Relaxed structures: W(110) on C-ended MoC(0001) (tungsten carbide structure)

The metal film is strained to fit the substrate, and the learned potential PET-MAD placed it. DFT then relaxed the substrate's upper half and the film's two nearest planes, with the rest of the film rigid.

The substrate's slab alone (39 C and 39 Mo atoms), relaxed in r2SCAN+rVV10:
78
Lattice="-1.453 7.5499 0 -11.6238 -5.0333 0 0 0 26.3047" pbc="T T F"
Mo -10.171 -2.516 5.5
Mo -7.265 -2.516 5.5
Mo -11.624 0 5.5
Mo -8.718 0 5.5
Mo -5.812 0 5.5
Mo -2.906 0 5.5
Mo 0 0 5.5
Mo -10.171 2.517 5.5
Mo -7.265 2.517 5.5
Mo -4.359 2.517 5.5
Mo -1.453 2.517 5.5
Mo -5.812 5.034 5.5
Mo -2.906 5.033 5.5
C -11.624 -3.355 6.826
C -8.718 -3.356 6.826
C -10.171 -0.839 6.826
C -7.265 -0.839 6.826
C -4.359 -0.839 6.826
C -11.624 1.678 6.826
C -8.718 1.678 6.826
C -5.812 1.678 6.826
C -2.906 1.678 6.826
C -7.265 4.194 6.826
C -4.359 4.194 6.826
C -1.453 4.194 6.826
C -2.906 6.711 6.826
Mo -10.171 -2.517 8.279
Mo -7.265 -2.517 8.279
Mo -11.624 0 8.279
Mo -8.718 0 8.279
Mo -5.812 0 8.279
Mo -2.906 0 8.279
Mo 0 0 8.279
Mo -10.171 2.517 8.279
Mo -7.265 2.517 8.279
Mo -4.359 2.517 8.279
Mo -1.453 2.517 8.279
Mo -5.812 5.033 8.279
Mo -2.906 5.033 8.279
C -11.623 -3.355 9.634
C -8.717 -3.355 9.634
C -10.17 -0.839 9.634
C -7.264 -0.839 9.634
C -4.358 -0.839 9.634
C -11.623 1.678 9.634
C -8.717 1.678 9.634
C -5.811 1.678 9.634
C -2.905 1.678 9.634
C -7.264 4.195 9.634
C -4.358 4.195 9.634
C -1.452 4.195 9.634
C -2.905 6.711 9.634
Mo -10.17 -2.516 11.148
Mo -7.264 -2.516 11.148
Mo -11.623 0 11.148
Mo -8.717 0 11.148
Mo -5.811 0 11.148
Mo -2.905 0 11.148
Mo 0.001 0 11.148
Mo -10.17 2.517 11.148
Mo -7.264 2.517 11.148
Mo -4.358 2.517 11.148
Mo -1.452 2.517 11.148
Mo -5.811 5.034 11.148
Mo -2.905 5.034 11.148
C -11.625 -3.356 12.229
C -8.719 -3.356 12.229
C -10.172 -0.839 12.229
C -7.266 -0.839 12.229
C -4.36 -0.839 12.229
C -11.625 1.677 12.229
C -8.719 1.677 12.229
C -5.813 1.677 12.229
C -2.907 1.677 12.229
C -7.266 4.194 12.229
C -4.36 4.194 12.229
C -1.454 4.194 12.229
C -2.907 6.711 12.229

The strained film alone (56 W atoms), relaxed in r2SCAN+rVV10:
56
Lattice="-1.453 7.5499 0 -11.6238 -5.0333 0 0 0 26.3047" pbc="T T F"
W -11.251 -3.365 14.516
W -8.656 -2.826 14.516
W -6.061 -2.287 14.516
W -10.005 -0.489 14.516
W -7.411 0.05 14.516
W -4.816 0.589 14.516
W -2.221 1.129 14.516
W -11.354 1.848 14.516
W -8.76 2.387 14.516
W -6.165 2.926 14.516
W -3.571 3.465 14.516
W -0.976 4.005 14.516
W -4.92 5.802 14.516
W -2.325 6.342 14.516
W -10.629 -1.93 16.723
W -8.035 -1.391 16.723
W -5.44 -0.852 16.723
W -2.846 -0.312 16.723
W -0.251 0.227 16.723
W -11.979 0.407 16.723
W -9.384 0.946 16.723
W -6.789 1.485 16.723
W -4.195 2.025 16.723
W -1.6 2.564 16.723
W -10.733 3.283 16.723
W -8.139 3.822 16.723
W -5.544 4.361 16.723
W -2.949 4.901 16.723
W -11.253 -3.369 19.005
W -8.658 -2.83 19.005
W -6.064 -2.291 19.005
W -10.007 -0.493 19.005
W -7.413 0.046 19.005
W -4.818 0.586 19.005
W -2.224 1.125 19.005
W -11.357 1.844 19.005
W -8.762 2.383 19.005
W -6.167 2.922 19.005
W -3.573 3.462 19.005
W -0.978 4.001 19.005
W -4.922 5.799 19.005
W -2.327 6.338 19.005
W -10.63 -1.931 21.24
W -8.036 -1.392 21.24
W -5.441 -0.852 21.24
W -2.846 -0.313 21.24
W -0.252 0.226 21.24
W -11.979 0.406 21.24
W -9.385 0.945 21.24
W -6.79 1.485 21.24
W -4.196 2.024 21.24
W -1.601 2.563 21.24
W -10.734 3.282 21.24
W -8.139 3.821 21.24
W -5.545 4.361 21.24
W -2.95 4.9 21.24
